Relaxed structures from a DFT study of F on O's site next to N on O's site in Y2O3 (Ia-3)

They can include metastable forms and reference structures, such as a clean host or a free molecule. Learned potentials proposed many of the starting structures, and made any amorphous part.

A periodic cell (FNO94Y64), relaxed in DD-r2SCAN (26.7% exact exchange):
160
Lattice="0 -10.5661 -10.5661 10.5661 0 10.5661 -10.5661 -10.5661 0" pbc="T T T"
O -1.588 -11.825 -9.428
O -4.131 -14.265 -9.309
O -6.553 -16.998 -8.958
Y -7.926 -18.491 -7.92
Y -4.928 -15.849 -7.929
Y -2.668 -13.159 -7.911
Y -0.346 -10.566 -7.922
O -6.539 -14.642 -6.896
N -4.065 -11.725 -6.862
O 1.271 -9.405 -6.886
O -4.125 -17.464 -6.552
O -1.119 -12.164 -6.553
O -6.441 -19.53 -6.55
O -8.966 -17.105 -6.444
O -3.66 -14.626 -6.436
O -1.592 -9.281 -6.441
Y -5.163 -13.242 -5.622
Y -0.001 -7.924 -5.626
Y -2.632 -16.21 -5.279
Y -7.914 -15.488 -5.29
Y -2.666 -10.907 -5.307
Y 2.639 -10.222 -5.282
Y -5.284 -18.491 -4.94
Y -0.005 -13.205 -4.936
O -3.681 -19.867 -4.131
O -6.886 -17.11 -4.139
O -1.603 -14.593 -4.12
O 1.609 -11.835 -4.122
O -3.693 -9.296 -4.105
O -1.148 -17.461 -4.014
O -6.451 -14.241 -4.017
O -4.127 -12.195 -3.958
O 1.154 -8.963 -4.019
O -1.161 -6.882 -4.017
O -4.016 -17.007 -3.681
O -9.301 -14.684 -3.695
O 1.271 -14.698 -3.673
O -1.256 -11.743 -3.664
O 4.013 -9.407 -3.68
Y -2.644 -18.493 -2.644
Y -0.344 -15.85 -2.641
Y -5.629 -15.84 -2.648
Y -7.918 -13.208 -2.643
Y -2.63 -13.203 -2.631
Y 2.639 -13.208 -2.636
Y -4.931 -10.572 -2.629
Y 0.34 -10.568 -2.646
Y 5.623 -10.566 -2.642
Y -2.643 -7.926 -2.64
Y 2.637 -7.919 -2.648
Y -0.346 -5.28 -2.645
O -1.265 -19.979 -1.607
O 1.269 -17.009 -1.599
O -4.017 -14.697 -1.595
O -6.552 -11.722 -1.597
O 4.015 -11.721 -1.591
O -1.269 -9.408 -1.6
O 1.265 -6.433 -1.606
O -1.151 -14.257 -1.26
O -9.412 -12.167 -1.276
O 1.154 -12.165 -1.261
O -4.126 -8.962 -1.256
O 6.439 -8.96 -1.283
O 4.121 -6.871 -1.282
O -1.155 -3.677 -1.276
O -1.604 -17.12 -1.157
O -6.889 -14.577 -1.16
O 6.882 -11.831 -1.157
O 1.598 -9.295 -1.163
O -1.601 -6.548 -1.159
O 3.681 -14.583 -1.144
O -3.679 -11.832 -1.135
Y -0.005 -18.492 -0.343
Y -5.283 -13.208 -0.341
Y 5.288 -13.208 -0.336
Y -0.001 -7.921 -0.348
Y 2.645 -16.207 -0.007
Y -2.645 -15.507 0.001
Y -7.925 -10.913 0.005
Y 2.641 -10.898 0
Y -2.641 -10.217 0.003
Y 7.929 -10.221 -0.006
Y 2.638 -5.623 -0.003
Y -2.635 -4.934 0.006
Y -0.02 -13.202 0.334
Y 5.282 -7.902 0.32
Y -0.005 -2.644 0.349
Y -5.279 -7.926 0.352
O 1.591 -14.593 1.136
O 3.675 -9.27 1.12
O -1.601 -11.832 1.159
O -6.886 -9.296 1.157
O -3.678 -6.555 1.158
O 6.885 -6.539 1.159
O 1.61 -4.015 1.159
O 1.153 -17.451 1.267
O -4.128 -14.245 1.271
O -6.44 -12.168 1.271
O 4.109 -12.165 1.289
O -1.151 -8.966 1.27
O 9.404 -8.958 1.264
O 1.159 -6.888 1.266
O -1.269 -14.689 1.603
O 1.27 -11.736 1.613
O -4.016 -9.411 1.608
O 6.543 -9.368 1.553
O 4.015 -6.434 1.601
O -1.255 -4.138 1.585
O 1.271 -1.156 1.602
Y 2.616 -13.285 2.548
Y 0.327 -15.864 2.642
Y -2.647 -13.209 2.643
Y -5.63 -10.568 2.644
Y -0.348 -10.57 2.643
Y 5.024 -10.54 2.601
Y -2.642 -7.927 2.64
Y 2.647 -7.93 2.627
Y 7.923 -7.928 2.642
Y 0.344 -5.278 2.636
Y 5.625 -5.282 2.643
Y 2.638 -2.642 2.647
O -4.017 -11.723 3.683
O 1.263 -9.412 3.688
O -1.261 -6.448 3.68
O 9.29 -6.434 3.68
O 4.017 -4.126 3.686
O 1.165 -14.237 3.992
O -1.159 -12.17 4.015
O 4.107 -9.022 4.025
O 6.427 -6.895 4.015
O 1.162 -3.691 4.021
F 3.563 -11.857 4.149
O -1.601 -9.302 4.126
O 1.61 -6.561 4.125
O 6.883 -4.018 4.128
O 3.682 -1.267 4.13
Y -0.01 -7.913 4.927
Y 5.28 -2.642 4.941
Y -2.644 -10.912 5.283
Y 2.589 -10.139 5.336
Y 7.918 -5.63 5.285
Y 2.641 -4.943 5.285
Y -0.001 -13.207 5.619
Y 5.288 -7.943 5.626
O 1.626 -11.821 6.41
O 3.682 -6.561 6.441
O 8.963 -4.013 6.43
O 1.157 -8.953 6.554
O 4.127 -3.683 6.556
O 6.441 -1.601 6.55
O -1.257 -11.724 6.881
O 4.004 -9.411 6.899
O 6.545 -6.443 6.883
Y 0.34 -10.571 7.937
Y 2.649 -7.914 7.945
Y 4.943 -5.281 7.924
Y 7.924 -2.642 7.925
O 6.549 -4.12 8.959
O 4.13 -6.884 9.305
O 1.599 -9.299 9.411

A periodic cell (FNO94Y64, charge +3, net moment 1 μB), relaxed in r2SCAN:
160
Lattice="0 -10.6089 -10.6089 10.6089 0 10.6089 -10.6089 -10.6089 0" pbc="T T T"
O -1.644 -11.885 -9.429
O -6.6 -17.054 -8.972
Y -7.971 -18.579 -7.952
Y -0.339 -10.583 -7.957
Y -2.601 -13.18 -7.872
Y -5.03 -15.986 -7.85
O 1.27 -9.45 -6.909
O -6.591 -14.739 -6.836
O -4.052 -11.749 -6.808
O -6.468 -19.604 -6.577
O -4.167 -17.523 -6.569
O -1.178 -12.206 -6.57
O -9.007 -17.186 -6.455
O -3.692 -14.65 -6.493
O -1.613 -9.331 -6.455
Y -5.22 -13.331 -5.587
Y 0.001 -7.961 -5.638
Y -2.64 -16.266 -5.28
Y -7.962 -15.596 -5.259
Y 2.653 -10.269 -5.311
Y -2.643 -10.919 -5.248
Y -0.011 -13.274 -4.958
Y -5.31 -18.579 -4.947
O 1.59 -11.886 -4.158
O -3.688 -19.947 -4.15
O -6.906 -17.192 -4.131
O -1.629 -14.635 -4.14
O -3.709 -9.33 -4.121
O -1.159 -17.521 -4.033
O -6.445 -14.307 -4.011
O -4.148 -12.222 -3.996
O 1.16 -9 -4.025
O -1.16 -6.914 -4.028
O -4.029 -17.076 -3.694
O 1.262 -14.756 -3.709
O -9.325 -14.742 -3.702
O -1.277 -11.77 -3.689
O 4.03 -9.458 -3.69
Y 2.603 -13.272 -2.695
Y 0.32 -10.604 -2.681
Y 5.673 -10.58 -2.685
Y -2.651 -7.971 -2.662
Y 2.659 -7.946 -2.666
Y -0.305 -5.313 -2.69
Y -2.646 -18.56 -2.649
Y -5.636 -15.919 -2.623
Y -0.351 -15.916 -2.647
Y -7.946 -13.261 -2.628
Y -2.65 -13.256 -2.618
Y -4.969 -10.604 -2.613
O -1.271 -20.065 -1.611
O 1.27 -17.064 -1.602
O -4.025 -14.752 -1.596
O -6.585 -11.767 -1.597
O 4.012 -11.742 -1.578
O -1.274 -9.447 -1.604
O 1.282 -6.471 -1.607
O -1.145 -14.305 -1.264
O -9.464 -12.217 -1.276
O 1.145 -12.199 -1.283
O -4.139 -8.976 -1.255
O 6.472 -9.009 -1.27
O 4.143 -6.929 -1.262
O -1.132 -3.721 -1.297
O -1.61 -17.189 -1.162
O 3.667 -14.641 -1.202
O 6.939 -11.884 -1.208
O 1.606 -9.33 -1.158
O -1.582 -6.597 -1.165
O -6.914 -14.644 -1.141
O -3.697 -11.872 -1.13
Y 5.295 -13.254 -0.613
Y -0.005 -18.563 -0.344
Y -5.305 -13.261 -0.324
Y 0.009 -7.964 -0.344
Y 2.584 -10.888 -0.088
Y -2.548 -5.046 -0.094
Y 2.643 -16.268 -0.007
Y -2.653 -15.575 0.006
Y -7.959 -10.946 0.009
Y -2.648 -10.255 0.011
Y 7.972 -10.262 -0.016
Y 2.648 -5.652 0.007
Y -0.004 -13.269 0.333
Y 5.313 -7.96 0.336
Y -0.012 -2.639 0.339
Y -5.31 -7.935 0.355
O 1.625 -14.646 1.174
O -1.549 -11.872 1.159
O 3.754 -9.478 1.19
O -6.906 -9.318 1.152
O 6.906 -6.59 1.153
O -3.746 -6.415 1.195
O 1.553 -4.038 1.155
O 1.151 -17.518 1.274
O -4.139 -14.309 1.283
O -6.475 -12.21 1.281
O -1.151 -8.985 1.281
O 9.449 -9.003 1.271
O 1.161 -6.932 1.281
O -1.259 -14.753 1.605
O 5.806 -13.66 1.578
N 4.764 -12.745 1.598
O 1.427 -11.778 1.628
O 6.602 -9.453 1.628
O -4.025 -9.395 1.612
O 4.025 -6.517 1.612
O -1.408 -4.133 1.605
O 1.254 -1.16 1.603
Y 0.324 -5.304 2.649
Y 2.641 -2.646 2.649
Y 0.319 -15.953 2.654
Y 2.574 -13.402 2.667
Y -2.646 -13.266 2.65
Y -5.645 -10.601 2.651
Y -0.323 -10.606 2.656
Y 5.085 -10.506 2.712
Y 2.642 -7.969 2.65
Y -2.641 -7.944 2.654
Y 7.976 -7.936 2.655
Y 5.643 -5.31 2.652
O -4.02 -11.763 3.685
O 1.284 -9.455 3.717
O -1.282 -6.457 3.703
O 9.33 -6.464 3.703
O 4.018 -4.15 3.685
O 1.168 -14.309 4.023
O -1.134 -12.208 4.022
O 6.456 -6.928 4.032
O 1.132 -3.705 4.021
O -1.605 -9.329 4.121
O 4.157 -9.061 4.059
O 1.61 -6.588 4.12
O 6.913 -4.034 4.138
O 3.695 -1.273 4.138
F 3.665 -11.891 4.199
Y 5.304 -2.652 4.947
Y -0.014 -7.942 4.954
Y -2.647 -10.952 5.285
Y 7.952 -5.646 5.302
Y 2.647 -4.963 5.285
Y 2.595 -10.178 5.392
Y 0.007 -13.247 5.647
Y 5.311 -7.947 5.668
O 1.648 -11.875 6.438
O 9.02 -4.03 6.446
O 3.691 -6.578 6.464
O 1.156 -8.984 6.587
O 4.143 -3.689 6.582
O 6.474 -1.622 6.578
O -1.256 -11.774 6.904
O 4.022 -9.434 6.937
O 6.58 -6.459 6.922
Y 4.943 -5.332 7.932
Y 8.005 -2.649 7.918
Y 0.342 -10.607 7.975
Y 2.647 -7.943 7.987
O 6.602 -4.182 9.067
O 4.139 -6.901 9.346
O 1.603 -9.331 9.451

A periodic cell (FNO94Y64, charge +1, net moment 1 μB), relaxed in r2SCAN:
160
Lattice="0 -10.6089 -10.6089 10.6089 0 10.6089 -10.6089 -10.6089 0" pbc="T T T"
O -1.618 -11.88 -9.45
O -4.162 -14.294 -9.342
O -6.586 -17.062 -8.99
Y -7.961 -18.571 -7.954
Y -4.966 -15.912 -7.969
Y -2.658 -13.25 -7.977
Y -0.347 -10.607 -7.956
O -6.574 -14.697 -6.901
O -4.082 -11.781 -6.872
O 1.27 -9.452 -6.907
O -6.466 -19.61 -6.579
O -4.151 -17.511 -6.582
O -1.182 -12.216 -6.582
O -9.002 -17.189 -6.459
O -3.685 -14.644 -6.461
O -1.616 -9.334 -6.462
Y -5.221 -13.335 -5.611
Y 0.001 -7.963 -5.638
Y -2.646 -16.268 -5.3
Y -7.959 -15.573 -5.296
Y -2.648 -10.949 -5.29
Y 2.654 -10.268 -5.304
Y -5.305 -18.566 -4.964
Y -0.006 -13.262 -4.965
O -3.693 -19.942 -4.151
O -6.913 -17.186 -4.144
O -1.617 -14.638 -4.143
O 1.603 -11.886 -4.146
O -3.703 -9.341 -4.137
O -1.159 -17.521 -4.032
O -6.454 -14.305 -4.031
O -4.142 -12.227 -4.017
O 1.16 -9.002 -4.021
O -1.161 -6.916 -4.025
O -4.03 -17.071 -3.697
O -9.326 -14.75 -3.696
O 1.269 -14.753 -3.699
O -1.275 -11.764 -3.694
O 4.032 -9.45 -3.696
Y -2.653 -18.563 -2.654
Y -0.346 -15.911 -2.653
Y 2.647 -13.266 -2.658
Y 0.345 -10.613 -2.653
Y 5.658 -10.607 -2.663
Y 2.657 -7.957 -2.656
Y -0.339 -5.308 -2.652
Y -5.646 -15.917 -2.645
Y -7.952 -13.261 -2.645
Y -2.645 -13.259 -2.638
Y -4.959 -10.607 -2.635
Y -2.65 -7.957 -2.647
O -1.272 -20.059 -1.613
O 1.273 -17.065 -1.602
O -4.03 -14.752 -1.608
O -6.58 -11.768 -1.607
O 4.034 -11.767 -1.6
O -1.269 -9.45 -1.605
O 1.277 -6.472 -1.607
O -1.155 -14.303 -1.273
O -9.453 -12.216 -1.283
O 1.164 -12.213 -1.267
O -4.145 -8.998 -1.268
O 6.467 -9 -1.277
O 4.146 -6.911 -1.274
O -1.153 -3.7 -1.277
O -1.61 -17.187 -1.161
O -6.915 -14.639 -1.16
O 3.693 -14.65 -1.178
O -3.696 -11.88 -1.151
O 6.939 -11.88 -1.192
O -1.605 -6.58 -1.154
O 1.624 -9.348 -1.144
Y 5.332 -13.272 -0.407
Y -0.002 -18.562 -0.343
Y -5.305 -13.261 -0.339
Y -0.001 -7.958 -0.342
Y 2.657 -16.259 -0.004
Y -2.654 -15.567 -0.001
Y -7.957 -10.951 0.004
Y 2.658 -10.939 -0.016
Y -2.652 -10.261 0.005
Y 7.963 -10.265 -0.016
Y 2.649 -5.649 0.001
Y -2.648 -4.963 -0.008
Y -0.015 -13.256 0.335
Y 5.313 -7.938 0.329
Y -0.001 -2.651 0.343
Y -5.304 -7.957 0.35
O 1.594 -14.648 1.16
O -1.597 -11.881 1.159
O -6.915 -9.331 1.159
O 3.72 -9.344 1.167
O -3.702 -6.569 1.161
O 6.914 -6.573 1.156
O 1.601 -4.032 1.156
O 1.156 -17.52 1.276
O -4.146 -14.304 1.276
O -6.468 -12.216 1.274
O -1.158 -8.998 1.278
O 9.455 -9.001 1.272
O 1.162 -6.92 1.278
N 4.24 -12.24 1.364
O -1.274 -14.756 1.606
O 1.302 -11.773 1.621
O -4.031 -9.446 1.611
O 6.604 -9.423 1.604
O 4.029 -6.473 1.61
O -1.286 -4.137 1.612
O 1.268 -1.159 1.605
Y 2.583 -13.34 2.604
Y -2.659 -7.954 2.65
Y 2.647 -7.954 2.65
Y 7.978 -7.937 2.648
Y 0.342 -5.3 2.649
Y 0.325 -15.936 2.656
Y -2.653 -13.265 2.654
Y -5.65 -10.61 2.653
Y -0.347 -10.606 2.654
Y 5.055 -10.509 2.652
Y 5.647 -5.304 2.654
Y 2.65 -2.651 2.651
O -4.027 -11.769 3.691
O 1.272 -9.451 3.709
O -1.275 -6.463 3.694
O 9.333 -6.465 3.706
O 4.027 -4.147 3.692
O 1.15 -14.32 4.033
O -1.152 -12.218 4.027
O 6.456 -6.928 4.027
O 1.153 -3.696 4.027
O -1.609 -9.333 4.139
O 4.124 -9.041 4.062
O 1.609 -6.583 4.141
O 6.913 -4.036 4.145
O 3.695 -1.275 4.144
F 3.668 -11.895 4.249
Y -0.018 -7.941 4.95
Y 5.304 -2.653 4.956
Y -2.652 -10.954 5.299
Y 7.954 -5.652 5.31
Y 2.649 -4.958 5.301
Y 2.592 -10.172 5.378
Y -0.002 -13.261 5.649
Y 5.309 -7.953 5.662
O 1.638 -11.873 6.436
O 3.691 -6.581 6.464
O 9.012 -4.035 6.454
O 1.153 -8.982 6.588
O 4.143 -3.695 6.575
O 6.469 -1.61 6.57
O -1.26 -11.769 6.905
O 4.021 -9.438 6.936
O 6.577 -6.472 6.91
Y 4.958 -5.306 7.947
Y 7.97 -2.656 7.941
Y 0.338 -10.61 7.97
Y 2.654 -7.937 7.985
O 6.597 -4.163 8.978
O 4.146 -6.91 9.342
O 1.604 -9.332 9.451

A periodic cell (FNO94Y64), relaxed in r2SCAN:
160
Lattice="0 -10.6089 -10.6089 10.6089 0 10.6089 -10.6089 -10.6089 0" pbc="T T T"
O -1.595 -11.874 -9.468
O -4.149 -14.322 -9.344
O -6.581 -17.065 -8.994
Y -7.958 -18.566 -7.952
Y -4.949 -15.914 -7.962
Y -0.346 -10.609 -7.954
Y -2.679 -13.212 -7.943
O -6.567 -14.704 -6.925
N -4.079 -11.773 -6.889
O 1.278 -9.445 -6.914
O -6.466 -19.609 -6.578
O -4.144 -17.534 -6.58
O -1.123 -12.213 -6.581
O -9.002 -17.177 -6.467
O -3.674 -14.683 -6.46
O -1.599 -9.317 -6.466
Y -5.183 -13.296 -5.645
Y -0.001 -7.957 -5.647
Y -2.642 -16.275 -5.3
Y -7.946 -15.551 -5.311
Y -2.676 -10.95 -5.329
Y 2.65 -10.265 -5.304
Y -5.306 -18.566 -4.961
Y -0.005 -13.258 -4.957
O -6.915 -17.181 -4.158
O -3.696 -19.945 -4.15
O -1.61 -14.65 -4.139
O 1.616 -11.885 -4.141
O -3.708 -9.332 -4.124
O -1.151 -17.532 -4.028
O -6.475 -14.3 -4.031
O -4.145 -12.244 -3.974
O 1.157 -8.999 -4.033
O -1.163 -6.91 -4.031
O -4.03 -17.074 -3.696
O 1.278 -14.759 -3.688
O -9.337 -14.746 -3.71
O -1.263 -11.789 -3.679
O 4.028 -9.448 -3.695
Y -2.655 -18.568 -2.655
Y -5.651 -15.904 -2.659
Y -0.345 -15.915 -2.652
Y -7.95 -13.261 -2.653
Y 0.34 -10.611 -2.657
Y 5.645 -10.609 -2.653
Y -2.654 -7.958 -2.651
Y 2.647 -7.951 -2.659
Y -0.347 -5.301 -2.656
Y -2.641 -13.256 -2.642
Y 2.65 -13.261 -2.647
Y -4.953 -10.615 -2.639
O -1.272 -20.062 -1.614
O 1.276 -17.075 -1.605
O -4.032 -14.759 -1.601
O -6.581 -11.767 -1.604
O 4.029 -11.766 -1.598
O -1.276 -9.449 -1.607
O 1.272 -6.457 -1.613
O -1.153 -14.315 -1.267
O -9.453 -12.216 -1.283
O 1.157 -12.215 -1.268
O -4.145 -8.998 -1.263
O 6.463 -8.996 -1.29
O 4.14 -6.899 -1.289
O -1.158 -3.692 -1.283
O -1.61 -17.192 -1.159
O -6.917 -14.635 -1.162
O 6.911 -11.881 -1.159
O 1.605 -9.33 -1.165
O -1.608 -6.576 -1.162
O 3.696 -14.64 -1.147
O -3.694 -11.882 -1.138
Y -0.005 -18.567 -0.343
Y -5.305 -13.262 -0.342
Y 5.31 -13.261 -0.336
Y -0.001 -7.954 -0.348
Y 2.657 -16.272 -0.007
Y -2.656 -15.571 0.001
Y -7.957 -10.956 0.004
Y 2.652 -10.941 0
Y -2.652 -10.259 0.003
Y 7.961 -10.263 -0.007
Y 2.649 -5.645 -0.003
Y -2.646 -4.955 0.006
Y -0.021 -13.255 0.335
Y 5.303 -7.935 0.321
Y -0.005 -2.655 0.349
Y -5.3 -7.959 0.353
O 1.598 -14.65 1.138
O 3.689 -9.305 1.123
O -1.608 -11.882 1.161
O -6.914 -9.332 1.159
O -3.693 -6.583 1.161
O 6.912 -6.568 1.161
O 1.617 -4.029 1.162
O 1.156 -17.521 1.275
O -4.147 -14.302 1.278
O -6.464 -12.217 1.278
O 4.129 -12.214 1.296
O -1.153 -9.002 1.276
O 9.444 -8.994 1.271
O 1.162 -6.916 1.273
O -1.276 -14.751 1.609
O 1.277 -11.781 1.619
O -4.03 -9.451 1.614
O 6.571 -9.409 1.56
O 4.029 -6.458 1.608
O -1.261 -4.157 1.591
O 1.278 -1.159 1.608
Y 2.626 -13.34 2.556
Y 5.046 -10.583 2.613
Y 2.658 -7.962 2.638
Y 0.345 -5.299 2.647
Y 0.328 -15.928 2.654
Y -2.658 -13.263 2.654
Y -5.652 -10.61 2.655
Y -0.348 -10.613 2.654
Y -2.652 -7.959 2.651
Y 7.955 -7.959 2.653
Y 5.647 -5.303 2.653
Y 2.649 -2.652 2.657
O -4.031 -11.769 3.697
O 1.269 -9.451 3.702
O -1.268 -6.472 3.695
O 9.326 -6.458 3.695
O 4.031 -4.145 3.701
O 1.167 -14.295 4.007
O -1.161 -12.22 4.029
O 4.126 -9.059 4.039
O 6.451 -6.923 4.029
O 1.164 -3.706 4.035
O -1.608 -9.338 4.145
O 1.617 -6.589 4.144
O 6.911 -4.032 4.147
O 3.697 -1.274 4.149
F 3.578 -11.908 4.17
Y -0.01 -7.945 4.947
Y 5.301 -2.653 4.962
Y -2.655 -10.955 5.305
Y 7.95 -5.651 5.307
Y 2.651 -4.964 5.306
Y 2.598 -10.181 5.359
Y -0.001 -13.261 5.641
Y 5.309 -7.975 5.648
O 1.632 -11.871 6.435
O 3.697 -6.589 6.466
O 8.999 -4.027 6.454
O 1.161 -8.989 6.582
O 4.146 -3.697 6.585
O 6.465 -1.607 6.579
O -1.264 -11.77 6.909
O 4.019 -9.45 6.928
O 6.574 -6.467 6.911
Y 0.341 -10.614 7.969
Y 2.66 -7.945 7.978
Y 4.964 -5.302 7.956
Y 7.956 -2.653 7.957
O 6.577 -4.139 8.995
O 4.149 -6.912 9.341
O 1.606 -9.335 9.451
